Relaxed point defects in Sr2ZnO2Cu2Te2 (I4/mmm)

Each is one defect in a periodic cell, named by the atoms that it adds and removes. Nearby atoms may have rearranged, and its site needn't be the most stable one. Unless it was free, the lattice is the bulk crystal's, which may come from another functional.

Cu in place of one Sr atom (Cu19O18Sr17Te18Zn9, charge -1), relaxed in r2SCAN:
81
Lattice="12.4539 0 0 0 12.4539 0 6.227 6.227 9.8461" pbc="T T T"
O 0.025 6.188 0.002
O 4.126 6.254 0.013
O 2.028 8.318 0.046
O 6.246 8.332 0.008
Zn 12.443 8.291 0.001
O 6.252 12.424 0.002
Zn 4.158 12.454 0.005
O 6.241 4.005 0.103
O 8.453 6.194 0.104
O 4.134 10.404 0.05
Zn 4.022 8.414 0.316
Sr 6.293 6.165 1.329
Sr 2.11 2.097 1.569
Sr 6.239 2.068 1.622
Sr 10.362 2.099 1.556
Sr 2.07 6.195 1.6
Sr 10.391 6.209 1.618
Sr 6.263 10.382 1.598
Sr 10.362 10.36 1.568
Sr 1.998 10.455 1.646
Te 4.168 8.284 3.227
Te 4.207 4.144 3.322
Te 8.36 4.104 3.35
Te 12.532 4.163 3.266
Te 8.309 8.258 3.303
Te 12.451 8.324 3.321
Te 4.148 12.449 3.32
Te 8.301 12.387 3.274
Te 12.43 12.501 3.262
Cu 6.287 4.144 4.939
Cu 10.515 4.268 4.895
Cu 4.189 6.237 4.912
Cu 8.305 6.188 4.931
Cu 12.425 6.239 4.915
Cu 6.23 8.265 4.909
Cu 14.581 8.29 4.925
Cu 4.151 10.326 4.931
Cu 12.488 10.445 4.906
Cu 10.344 12.386 4.879
Cu 14.493 12.406 4.908
Cu 6.233 12.474 4.915
Cu 8.149 14.417 4.885
Cu 12.496 14.594 4.881
Cu 14.609 3.958 4.99
Cu 10.36 8.403 4.981
Cu 8.482 10.295 4.983
Cu 4.019 14.528 4.98
Te 10.354 14.526 6.422
Te 14.536 6.168 6.504
Te 6.28 10.371 6.502
Te 14.536 10.357 6.55
Te 6.24 6.215 6.562
Te 10.389 6.247 6.574
Te 10.498 10.446 6.638
Te 14.442 14.397 6.637
Te 6.19 14.509 6.576
Sr 8.344 8.304 8.218
Sr 16.619 8.288 8.207
Sr 8.348 12.456 8.236
Sr 12.454 16.562 8.236
Sr 16.598 16.569 8.215
Sr 12.503 8.288 8.252
Sr 16.612 12.39 8.25
Sr 8.317 16.581 8.258
Cu 11.446 13.5 8.412
Zn 10.457 10.381 9.73
Zn 14.502 10.4 9.715
Zn 14.54 14.453 9.727
Zn 6.224 6.234 9.818
Zn 14.546 6.212 9.812
O 16.614 6.22 9.82
O 6.257 8.306 9.82
O 10.38 8.257 9.821
O 14.56 8.281 9.803
O 16.628 10.333 9.796
Zn 6.249 10.36 9.806
O 8.361 10.371 9.81
O 16.642 14.525 9.819
O 6.225 16.617 9.839
O 14.551 16.577 9.811
O 8.292 18.672 9.841

Zn in place of one O atom (Cu18O17Sr18Te18Zn10, charge +2), loosely relaxed in r2SCAN:
81
Lattice="12.4539 0 0 0 12.4539 0 6.227 6.227 9.8461" pbc="T T T"
O 2.047 0.065 0.032
O 2.022 4.064 0.018
Zn 4.171 4.162 0.03
Zn 8.281 4.163 0.025
O 4.143 6.18 0.005
O 8.309 6.181 0.009
O 12.456 6.355 0.036
O 2.162 8.306 0.017
O 10.292 8.306 0.017
O 0.001 10.288 0
Zn 4.177 12.436 0
Zn 12.454 8.32 0.069
Zn 12.448 12.229 0.105
Zn 12.447 4.444 0.27
Sr 6.216 2.079 1.604
Sr 6.216 6.238 1.609
Sr 2.139 10.369 1.623
Sr 6.215 10.397 1.6
Sr 10.291 10.363 1.627
Sr 2.274 2.058 1.681
Sr 10.167 2.059 1.674
Sr 2.152 6.305 1.661
Sr 10.281 6.31 1.667
Te 12.447 12.512 3.137
Te 12.45 4.143 3.168
Te 12.45 8.335 3.241
Te 4.19 4.181 3.331
Te 8.258 4.175 3.325
Te 4.191 8.321 3.331
Te 8.254 8.323 3.333
Te 4.193 12.43 3.363
Te 8.252 12.433 3.351
Cu 10.412 4.01 4.823
Cu 14.485 4.009 4.819
Cu 12.464 6.231 4.774
Cu 12.46 10.468 4.776
Cu 14.453 12.548 4.803
Cu 10.439 12.557 4.809
Cu 10.392 8.285 4.896
Cu 14.515 8.273 4.899
Cu 8.349 14.547 4.934
Cu 12.454 14.538 4.876
Cu 4.104 14.552 4.931
Cu 6.23 4.23 5.017
Cu 4.273 6.272 4.973
Cu 8.181 6.263 4.962
Cu 6.219 8.286 4.982
Cu 4.301 10.345 5.004
Cu 8.165 10.352 4.991
Cu 6.232 12.311 5.035
Te 10.431 6.139 6.419
Te 14.487 6.136 6.427
Te 10.419 10.437 6.422
Te 14.499 10.432 6.421
Te 6.226 14.505 6.538
Te 10.41 14.508 6.549
Te 14.499 14.505 6.547
Te 6.23 6.259 6.699
Te 6.238 10.284 6.741
Sr 8.68 8.291 8.004
Sr 16.265 8.29 8.024
Sr 12.468 8.293 8.196
Sr 12.463 12.407 8.236
Sr 8.337 16.556 8.222
Sr 12.46 16.605 8.22
Sr 16.587 16.554 8.224
Sr 8.326 12.455 8.25
Sr 16.599 12.451 8.253
Zn 6.253 8.375 9.478
O 12.454 6.244 9.828
O 16.628 6.287 9.844
O 10.405 8.302 9.805
O 14.502 8.303 9.813
O 16.658 10.297 9.839
O 12.452 10.359 9.836
Zn 10.406 14.529 9.823
O 12.452 14.522 9.839
Zn 14.499 14.529 9.822
O 10.384 16.645 9.829
O 14.52 16.642 9.836
Zn 14.5 18.661 9.837

Zn in place of one O atom (Cu18O17Sr18Te18Zn10, charge -2), loosely relaxed in r2SCAN:
81
Lattice="12.4539 0 0 0 12.4539 0 6.227 6.227 9.8461" pbc="T T T"
Zn 4.254 4.196 0.031
O 6.241 4.266 0.018
O 4.164 6.32 0.007
O 2.015 8.302 0.015
Zn 4.126 8.305 0.018
O 6.206 8.295 0.022
O 10.438 8.281 0.04
O 4.155 10.285 0.03
O 8.256 10.251 0.015
Zn 8.211 4.201 0.059
Zn 12.456 8.289 0.075
O 12.444 10.373 0.135
O 10.109 12.302 0.185
Zn 12.192 12.29 0.425
Sr 2.229 2.013 1.524
Sr 10.17 2.017 1.611
Sr 6.226 2.094 1.589
Sr 2.099 6.167 1.58
Sr 10.344 6.162 1.58
Sr 6.198 10.283 1.624
Sr 2.09 10.374 1.626
Sr 6.191 6.281 1.674
Sr 10.258 10.274 1.71
Te 12.469 3.958 3.12
Te 4.155 4.132 3.303
Te 8.259 4.141 3.288
Te 12.461 8.118 3.276
Te 8.297 8.208 3.335
Te 4.121 8.272 3.343
Te 8.205 12.388 3.344
Te 4.153 12.452 3.253
Te 12.459 12.358 3.403
Cu 10.461 4.108 4.784
Cu 14.428 4.098 4.842
Cu 12.5 10.166 4.835
Cu 10.317 12.721 4.838
Cu 12.519 5.91 4.863
Cu 10.414 8.446 4.909
Cu 4.221 10.4 4.912
Cu 14.579 12.644 4.905
Cu 4.153 14.487 4.927
Cu 8.296 14.501 4.905
Cu 6.216 4.424 4.962
Cu 4.503 6.218 4.97
Cu 7.991 6.182 5.005
Cu 6.222 8.262 4.968
Cu 14.478 8.374 4.956
Cu 8.313 10.257 4.957
Cu 6.119 12.533 4.987
Cu 12.446 14.504 4.956
Te 10.405 6.214 6.368
Te 14.589 6.201 6.448
Te 10.482 10.571 6.444
Te 6.237 10.429 6.548
Te 14.5 10.512 6.474
Te 6.233 14.672 6.525
Te 10.344 14.637 6.587
Te 14.545 14.601 6.598
Te 6.24 6.512 6.95
Sr 8.742 8.405 8.036
Sr 16.3 8.478 8.102
Sr 12.493 8.292 8.161
Sr 8.319 12.468 8.234
Sr 16.626 12.477 8.238
Sr 12.456 16.563 8.246
Sr 12.465 12.542 8.283
Sr 16.625 16.637 8.317
Sr 8.296 16.729 8.293
Zn 6.311 8.119 9.418
O 8.594 6.262 9.826
O 10.587 8.333 9.766
O 14.394 8.263 9.755
Zn 6.244 10.403 9.795
O 8.549 10.416 9.782
O 16.372 10.386 9.814
O 6.232 12.399 9.831
O 14.522 12.548 9.839
Zn 14.523 14.515 9.844
O 12.452 18.562 9.84
Zn 14.428 18.623 9.84
Zn 10.496 18.661 9.836

Zn in place of one O atom (Cu18O17Sr18Te18Zn10, charge +1, atomic moments summing to 0.7 μB), loosely relaxed in r2SCAN:
81
Lattice="12.4539 0 0 0 12.4539 0 6.227 6.227 9.8461" pbc="T T T"
O 2.191 4.064 0.02
O 10.212 4.107 0.029
O 6.237 4.207 0.005
O 4.143 6.257 0.03
O 8.307 6.295 0.032
O 2.058 8.304 0.004
O 10.4 8.33 0.007
Zn 12.456 8.336 0.028
Zn 4.203 4.178 0.052
Zn 8.233 4.197 0.065
O 12.442 6.287 0.117
Zn 12.389 4.416 0.484
Sr 2.303 2.081 1.646
Sr 6.225 2.055 1.609
Sr 10.133 2.095 1.647
Sr 6.214 6.312 1.619
Sr 6.213 10.384 1.591
Sr 2.098 10.455 1.557
Sr 10.344 10.46 1.558
Sr 2.126 6.344 1.679
Sr 10.285 6.379 1.695
Te 12.455 12.62 3.067
Te 4.198 4.21 3.3
Te 8.252 4.211 3.303
Te 12.444 4.237 3.299
Te 4.158 8.369 3.322
Te 8.277 8.383 3.33
Te 12.453 8.457 3.256
Te 4.197 12.433 3.403
Te 8.25 12.436 3.394
Cu 10.329 3.953 4.848
Cu 14.567 3.97 4.845
Cu 12.464 6.417 4.799
Cu 12.463 10.646 4.777
Cu 10.511 12.481 4.794
Cu 14.394 12.494 4.789
Cu 4.153 6.321 4.935
Cu 8.32 6.331 4.934
Cu 10.392 8.202 4.91
Cu 14.514 8.214 4.916
Cu 12.449 14.542 4.896
Cu 4.16 14.616 4.927
Cu 8.286 14.617 4.924
Cu 6.219 3.997 4.987
Cu 6.215 8.295 4.969
Cu 8.146 10.36 5.049
Cu 4.318 10.34 5.052
Cu 6.228 12.192 5.06
Te 10.438 10.395 6.43
Te 14.488 10.401 6.432
Te 6.237 6.134 6.525
Te 10.45 6.092 6.451
Te 14.474 6.107 6.456
Te 10.374 14.444 6.536
Te 14.527 14.456 6.535
Te 6.226 14.384 6.576
Te 6.228 10.184 6.819
Sr 8.691 8.214 8.06
Sr 16.275 8.234 8.084
Sr 12.467 8.285 8.202
Sr 8.345 16.508 8.178
Sr 12.46 16.515 8.219
Sr 16.593 16.522 8.18
Sr 8.314 12.358 8.308
Sr 12.465 12.436 8.252
Sr 16.597 12.379 8.306
Zn 6.267 8.508 9.53
Zn 6.233 6.123 9.578
O 8.441 6.277 9.82
O 16.511 6.27 9.789
O 10.507 8.297 9.816
O 14.417 8.254 9.817
Zn 10.375 14.523 9.83
O 12.449 14.53 9.841
Zn 14.529 14.543 9.829
O 6.243 16.633 9.761
O 10.369 16.552 9.813
O 14.532 16.573 9.814
Zn 10.442 18.623 9.812
O 12.444 18.599 9.826
Zn 14.476 18.627 9.798

Zn in place of one O atom (Cu18O17Sr18Te18Zn10, charge -1, atomic moments summing to 0.4 μB), loosely relaxed in r2SCAN:
81
Lattice="12.4539 0 0 0 12.4539 0 6.227 6.227 9.8461" pbc="T T T"
Zn 8.218 4.209 0.006
O 2.02 8.301 0.012
Zn 4.128 8.309 0.008
O 6.199 8.295 0.012
Zn 8.289 8.285 0.004
O 10.439 8.274 0.036
O 8.25 10.244 0.017
O 4.146 10.295 0.031
Zn 8.192 12.394 0.026
Zn 12.459 8.288 0.063
O 12.45 10.365 0.107
O 10.104 12.29 0.18
Zn 12.176 12.262 0.328
Sr 2.3 2.039 1.583
Sr 6.23 2.103 1.6
Sr 2.111 6.184 1.581
Sr 10.347 6.157 1.583
Sr 6.2 6.283 1.619
Sr 6.189 10.286 1.624
Sr 2.086 10.379 1.632
Sr 10.135 2.02 1.654
Sr 10.26 10.262 1.717
Te 12.476 3.977 3.126
Te 12.457 8.135 3.269
Te 8.287 8.212 3.335
Te 4.117 8.278 3.323
Te 4.172 12.439 3.272
Te 8.207 12.381 3.338
Te 12.442 12.369 3.343
Te 8.266 4.148 3.355
Te 4.179 4.157 3.353
Cu 10.493 4.136 4.822
Cu 12.494 10.193 4.828
Cu 10.323 12.676 4.849
Cu 14.431 4.124 4.858
Cu 12.512 5.945 4.858
Cu 10.409 8.427 4.911
Cu 14.474 8.36 4.942
Cu 8.333 10.259 4.948
Cu 4.194 10.371 4.912
Cu 14.557 12.608 4.872
Cu 4.157 14.475 4.935
Cu 8.272 14.462 4.931
Cu 12.432 14.493 4.922
Cu 6.219 4.413 4.997
Cu 4.352 6.237 4.964
Cu 8.134 6.192 5.015
Cu 6.197 8.295 4.959
Cu 6.148 12.576 4.987
Te 10.433 6.227 6.422
Te 14.551 6.207 6.488
Te 6.242 10.437 6.521
Te 10.477 10.54 6.461
Te 14.503 10.489 6.476
Te 10.348 14.626 6.567
Te 14.53 14.579 6.562
Te 6.22 14.659 6.562
Te 6.219 6.386 6.775
Sr 8.693 8.38 8.069
Sr 16.333 8.445 8.119
Sr 12.496 8.302 8.178
Sr 8.338 12.487 8.217
Sr 12.468 12.546 8.24
Sr 16.617 12.474 8.233
Sr 12.454 16.555 8.247
Sr 16.584 16.599 8.316
Sr 8.313 16.719 8.297
Zn 6.285 8.173 9.599
O 8.588 6.302 9.819
O 14.405 8.269 9.793
O 10.587 8.356 9.797
O 8.557 10.424 9.802
Zn 10.495 10.438 9.826
O 16.369 10.38 9.816
Zn 6.308 10.451 9.757
O 12.485 10.495 9.845
O 6.238 12.406 9.815
O 10.401 12.544 9.834
O 14.52 12.551 9.834
O 12.451 18.571 9.845
Zn 10.493 18.664 9.84

Zn in place of one Te atom (Cu18O18Sr18Te17Zn10, charge +2), loosely relaxed in r2SCAN:
81
Lattice="12.4539 0 0 0 12.4539 0 6.227 6.227 9.8461" pbc="T T T"
O 12.455 2.048 0.027
Zn 4.154 4.154 0.004
Zn 8.301 4.152 0
O 12.453 6.226 0.008
Zn 4.155 8.297 0.003
Zn 8.299 8.297 0.002
O 12.454 10.392 0.015
O 2.073 12.452 0.015
O 6.227 12.453 0.009
O 10.394 12.452 0.023
Sr 2.078 2.09 1.563
Sr 6.215 2.105 1.58
Sr 10.366 2.087 1.564
Sr 2.076 6.245 1.579
Sr 6.217 6.24 1.604
Sr 10.353 6.242 1.58
Sr 2.08 10.376 1.564
Sr 6.212 10.376 1.58
Sr 10.363 10.378 1.563
Te 12.455 4.135 3.252
Te 4.148 4.167 3.275
Te 8.296 4.166 3.275
Te 4.15 8.311 3.281
Te 8.295 8.307 3.274
Te 12.441 8.344 3.275
Te 4.118 12.466 3.277
Te 8.319 12.458 3.253
Zn 12.418 12.492 3.918
Cu 6.223 4.085 4.909
Cu 10.373 4.221 4.882
Cu 14.528 4.203 4.891
Cu 4.114 6.243 4.912
Cu 8.362 6.239 4.913
Cu 12.465 6.225 4.895
Cu 10.355 8.212 4.892
Cu 14.524 8.204 4.896
Cu 6.217 8.335 4.909
Cu 12.49 10.278 4.938
Cu 4.248 10.386 4.898
Cu 8.242 10.385 4.889
Cu 6.233 12.433 4.903
Cu 14.635 12.412 4.937
Cu 8.228 14.54 4.882
Cu 4.234 14.562 4.89
Cu 10.194 12.443 4.963
Cu 12.457 14.717 4.964
Te 14.536 14.5 6.45
Te 6.234 6.212 6.515
Te 10.406 10.371 6.452
Te 14.54 10.364 6.465
Te 10.384 14.517 6.459
Te 10.403 6.216 6.563
Te 14.527 6.208 6.564
Te 6.24 10.373 6.566
Te 6.234 14.506 6.562
Sr 8.321 8.285 8.217
Sr 12.468 8.291 8.243
Sr 16.62 8.284 8.218
Sr 8.322 12.436 8.244
Sr 12.468 12.436 8.242
Sr 16.616 12.435 8.244
Sr 8.311 16.596 8.214
Sr 12.468 16.582 8.243
Sr 16.618 16.588 8.213
Zn 6.232 6.221 9.729
Zn 10.386 6.224 9.824
Zn 14.528 6.224 9.825
O 10.374 8.306 9.818
O 14.54 8.303 9.81
Zn 6.23 10.378 9.827
O 8.303 10.369 9.817
O 12.455 10.376 9.821
O 16.608 10.362 9.81
O 10.379 12.452 9.821
O 14.536 12.452 9.821
Zn 6.228 14.523 9.822
O 8.302 14.533 9.823
O 12.455 14.523 9.821
O 16.606 14.537 9.816
O 10.376 16.598 9.824
O 14.535 16.6 9.815

Zn in place of one Te atom (Cu18O18Sr18Te17Zn10, charge -2, atomic moments summing to 1.1 μB), loosely relaxed in r2SCAN:
81
Lattice="12.4539 0 0 0 12.4539 0 6.227 6.227 9.8461" pbc="T T T"
O 4.173 2.091 0.021
O 8.287 2.084 0.023
O 2.084 4.171 0.024
O 10.366 4.163 0.023
Zn 12.453 4.153 0.01
O 2.09 8.272 0.014
O 10.359 8.28 0.021
Zn 12.455 8.293 0.012
O 4.179 10.361 0.015
O 8.281 10.367 0.024
Zn 4.159 12.449 0.014
Zn 8.301 12.452 0.009
Zn 12.444 12.464 0.562
Sr 6.216 6.237 1.542
Sr 6.212 2.078 1.603
Sr 2.047 6.236 1.601
Sr 10.375 6.241 1.602
Sr 6.218 10.408 1.601
Sr 2.036 2.065 1.654
Sr 10.384 2.069 1.653
Sr 2.032 10.42 1.656
Sr 10.388 10.416 1.653
Zn 12.442 12.461 3.052
Te 12.443 4.148 3.346
Te 4.153 4.177 3.285
Te 8.286 4.175 3.273
Te 4.147 8.306 3.253
Te 8.285 8.307 3.284
Te 12.445 8.32 3.338
Te 4.132 12.462 3.341
Te 8.304 12.467 3.346
Cu 12.442 10.677 4.722
Cu 10.662 12.456 4.729
Cu 14.225 12.459 4.723
Cu 12.445 14.247 4.726
Cu 6.224 4.112 4.926
Cu 14.552 4.147 4.931
Cu 10.315 4.154 4.94
Cu 8.337 6.237 4.925
Cu 12.475 6.239 4.928
Cu 4.157 6.265 4.92
Cu 6.194 8.289 4.918
Cu 10.335 8.268 4.929
Cu 14.575 8.255 4.927
Cu 4.193 10.337 4.927
Cu 8.297 10.359 4.932
Cu 6.219 12.423 4.927
Cu 4.18 14.581 4.928
Cu 8.292 14.601 4.938
Te 6.24 6.21 6.524
Te 10.382 10.358 6.533
Te 14.544 10.359 6.519
Te 10.376 14.519 6.542
Te 14.544 14.522 6.532
Te 10.395 6.22 6.564
Te 14.545 6.207 6.568
Te 6.242 10.356 6.567
Te 6.231 14.506 6.564
Sr 12.471 8.305 8.233
Sr 8.335 12.437 8.234
Sr 12.474 12.43 8.175
Sr 16.597 12.432 8.235
Sr 12.466 16.567 8.233
Sr 8.286 8.249 8.303
Sr 16.653 8.25 8.293
Sr 8.288 16.616 8.3
Sr 16.655 16.618 8.301
O 8.376 6.218 9.82
O 12.456 6.23 9.844
O 16.544 6.221 9.815
O 6.23 8.363 9.816
Zn 10.374 10.37 9.818
O 12.46 10.381 9.821
Zn 14.537 10.367 9.822
O 10.391 12.444 9.818
O 14.523 12.445 9.823
O 18.675 12.45 9.845
Zn 10.375 14.53 9.818
O 12.461 14.514 9.82
Zn 14.534 14.531 9.817
O 6.233 16.531 9.818

Zn in place of one Te atom (Cu18O18Sr18Te17Zn10, charge -4), loosely relaxed in r2SCAN:
81
Lattice="12.4539 0 0 0 12.4539 0 6.227 6.227 9.8461" pbc="T T T"
O 4.198 2.081 0.03
O 8.274 2.086 0.041
O 2.091 4.169 0.033
O 10.37 4.178 0.04
Zn 12.458 4.155 0.022
O 2.085 8.264 0.016
O 10.377 8.258 0.028
Zn 12.46 8.288 0.035
O 4.193 10.366 0.014
O 8.282 10.359 0.031
Zn 4.168 12.449 0.038
Zn 8.297 12.449 0.02
Zn 12.432 12.471 0.561
Sr 6.224 6.231 1.515
Sr 6.219 2.099 1.594
Sr 2.078 6.233 1.582
Sr 10.36 6.237 1.593
Sr 6.221 10.376 1.583
Sr 2.019 2.05 1.713
Sr 10.386 2.067 1.695
Sr 10.401 10.432 1.712
Sr 2.001 10.453 1.735
Zn 12.421 12.481 2.996
Te 4.154 4.163 3.299
Te 8.301 4.162 3.308
Te 12.46 4.217 3.296
Te 4.158 8.304 3.273
Te 8.296 8.306 3.299
Te 12.466 8.278 3.301
Te 4.173 12.446 3.301
Te 8.228 12.448 3.297
Cu 12.364 10.696 4.521
Cu 10.598 12.517 4.488
Cu 14.2 12.504 4.528
Cu 12.401 14.303 4.491
Cu 10.4 4.098 4.945
Cu 14.516 4.062 4.938
Cu 6.222 4.179 4.929
Cu 4.197 6.249 4.924
Cu 8.269 6.24 4.93
Cu 6.212 8.25 4.921
Cu 10.394 8.321 4.934
Cu 14.546 8.318 4.933
Cu 4.127 10.371 4.93
Cu 8.389 10.395 4.94
Cu 4.141 14.522 4.933
Cu 8.353 14.516 4.944
Cu 12.44 6.244 4.959
Cu 6.199 12.461 4.962
Te 14.556 6.201 6.536
Te 6.249 10.347 6.531
Te 6.233 6.219 6.589
Te 10.359 6.212 6.551
Te 10.407 10.364 6.594
Te 14.546 10.361 6.589
Te 6.242 14.545 6.552
Te 10.408 14.499 6.584
Te 14.544 14.494 6.593
Sr 12.478 12.43 8.128
Sr 12.475 8.283 8.221
Sr 8.329 12.434 8.214
Sr 16.627 12.429 8.219
Sr 12.47 16.575 8.212
Sr 8.299 8.259 8.335
Sr 16.644 8.262 8.32
Sr 8.297 16.612 8.348
Sr 16.647 16.608 8.334
Zn 14.546 10.364 9.749
Zn 10.373 14.536 9.749
O 8.391 6.224 9.827
O 12.47 6.22 9.802
O 16.523 6.222 9.799
O 6.23 8.38 9.798
Zn 10.375 10.361 9.755
O 12.464 10.39 9.816
O 6.234 12.437 9.8
O 10.396 12.444 9.813
O 14.523 12.446 9.815
O 12.464 14.509 9.811
Zn 14.548 14.533 9.751
O 6.231 16.523 9.825

Zn in place of one Te atom (Cu18O18Sr18Te17Zn10, charge +1, atomic moments summing to 0.6 μB), loosely relaxed in r2SCAN:
81
Lattice="12.4539 0 0 0 12.4539 0 6.227 6.227 9.8461" pbc="T T T"
O 12.455 2.091 0.028
O 12.451 6.226 0.027
O 12.453 10.355 0.018
O 2.102 12.454 0.02
O 6.227 12.457 0.025
O 10.359 12.452 0.025
Zn 12.456 12.451 0.349
Sr 2.108 2.126 1.577
Sr 6.218 2.079 1.591
Sr 10.333 2.12 1.58
Sr 2.052 6.237 1.597
Sr 6.215 6.24 1.569
Sr 10.376 6.239 1.592
Sr 2.11 10.345 1.571
Sr 10.328 10.349 1.575
Sr 6.219 10.403 1.595
Te 4.158 4.178 3.246
Te 8.287 4.176 3.245
Te 8.287 8.299 3.249
Zn 12.453 12.456 3.192
Te 12.448 4.065 3.346
Te 4.15 8.305 3.25
Te 12.446 8.388 3.347
Te 4.063 12.468 3.347
Te 8.391 12.465 3.349
Cu 6.221 4.098 4.904
Cu 10.304 4.206 4.907
Cu 14.589 4.204 4.908
Cu 4.129 6.243 4.907
Cu 8.35 6.24 4.907
Cu 12.463 6.228 4.904
Cu 10.306 8.219 4.907
Cu 14.576 8.211 4.907
Cu 6.219 8.312 4.902
Cu 4.236 10.338 4.908
Cu 8.241 10.329 4.907
Cu 12.459 10.621 4.864
Cu 6.23 12.432 4.907
Cu 14.288 12.446 4.863
Cu 10.622 12.451 4.869
Cu 12.454 14.289 4.867
Cu 4.225 14.615 4.909
Cu 8.24 14.613 4.907
Te 6.238 6.211 6.491
Te 10.39 10.373 6.468
Te 14.533 10.371 6.459
Te 10.383 14.519 6.48
Te 14.532 14.514 6.468
Te 10.399 6.22 6.57
Te 14.528 6.215 6.569
Te 6.239 10.365 6.572
Te 6.231 14.505 6.569
Sr 8.278 8.253 8.246
Sr 12.468 8.303 8.233
Sr 16.652 8.253 8.245
Sr 8.326 12.438 8.233
Sr 12.468 12.436 8.22
Sr 16.603 12.436 8.234
Sr 12.466 16.576 8.233
Sr 16.652 16.626 8.243
Sr 8.278 16.626 8.253
Zn 10.383 6.226 9.837
Zn 14.527 6.226 9.836
O 10.382 8.31 9.825
O 14.529 8.309 9.822
Zn 6.228 10.379 9.839
O 8.307 10.386 9.825
Zn 10.382 10.381 9.833
O 12.457 10.373 9.811
Zn 14.529 10.38 9.833
O 16.601 10.376 9.822
O 10.38 12.45 9.812
O 14.535 12.45 9.812
Zn 6.228 14.525 9.837
O 8.309 14.515 9.834
Zn 10.384 14.523 9.83
O 12.458 14.524 9.813
Zn 14.527 14.526 9.831
O 16.599 14.527 9.825
O 10.393 16.597 9.834
O 14.52 16.6 9.823

Zn in place of one Te atom (Cu18O18Sr18Te17Zn10, charge -1, atomic moments summing to 0.5 μB), loosely relaxed in r2SCAN:
81
Lattice="12.4539 0 0 0 12.4539 0 6.227 6.227 9.8461" pbc="T T T"
O 4.164 2.089 0.017
O 8.292 2.087 0.002
O 2.077 4.173 0.018
O 10.364 4.159 0.002
Zn 12.453 4.153 0.006
O 12.444 6.23 0.015
O 2.094 8.277 0.002
O 10.362 8.288 0.017
Zn 12.453 8.297 0.002
O 4.174 10.357 0.002
O 8.279 10.376 0.019
Zn 4.155 12.452 0.004
O 6.222 12.46 0.014
Zn 8.3 12.453 0.005
Zn 12.455 12.452 0.565
Sr 6.216 6.236 1.549
Sr 2.063 2.085 1.634
Sr 6.198 2.079 1.602
Sr 10.368 2.084 1.597
Sr 2.047 6.225 1.601
Sr 10.373 6.255 1.602
Sr 2.066 10.386 1.593
Sr 6.229 10.406 1.602
Sr 10.369 10.39 1.633
Zn 12.457 12.45 3.098
Te 8.272 4.179 3.238
Te 4.161 8.289 3.23
Te 4.139 4.165 3.292
Te 8.293 8.312 3.291
Te 12.419 4.093 3.351
Te 12.474 8.357 3.357
Te 4.094 12.436 3.357
Te 8.36 12.491 3.355
Cu 12.397 10.653 4.81
Cu 10.669 12.397 4.814
Cu 14.251 12.506 4.814
Cu 12.508 14.24 4.811
Cu 6.227 4.11 4.914
Cu 10.267 4.191 4.929
Cu 14.527 4.171 4.927
Cu 8.338 6.227 4.913
Cu 12.478 6.214 4.911
Cu 4.147 6.259 4.915
Cu 14.627 8.235 4.926
Cu 6.199 8.297 4.912
Cu 10.357 8.279 4.923
Cu 4.213 10.282 4.923
Cu 8.274 10.383 4.927
Cu 6.24 12.42 4.914
Cu 4.168 14.557 4.925
Cu 8.26 14.643 4.932
Te 6.24 6.208 6.506
Te 14.531 10.374 6.471
Te 10.39 14.517 6.487
Te 10.397 6.227 6.562
Te 14.537 6.214 6.573
Te 10.356 10.349 6.562
Te 6.236 10.362 6.572
Te 6.224 14.508 6.56
Te 14.554 14.548 6.564
Sr 12.475 8.309 8.236
Sr 8.33 12.448 8.237
Sr 12.469 12.435 8.191
Sr 16.595 12.429 8.237
Sr 12.455 16.574 8.237
Sr 8.27 8.238 8.296
Sr 16.655 8.25 8.271
Sr 8.283 16.622 8.262
Sr 16.666 16.634 8.295
O 8.368 6.211 9.823
O 16.552 6.227 9.834
O 6.225 8.356 9.836
Zn 10.37 10.372 9.81
O 12.459 10.378 9.818
Zn 14.53 10.375 9.835
O 10.39 12.445 9.815
O 14.527 12.448 9.819
Zn 10.383 14.523 9.83
O 12.46 14.516 9.816
Zn 14.533 14.535 9.811
O 6.241 16.539 9.821
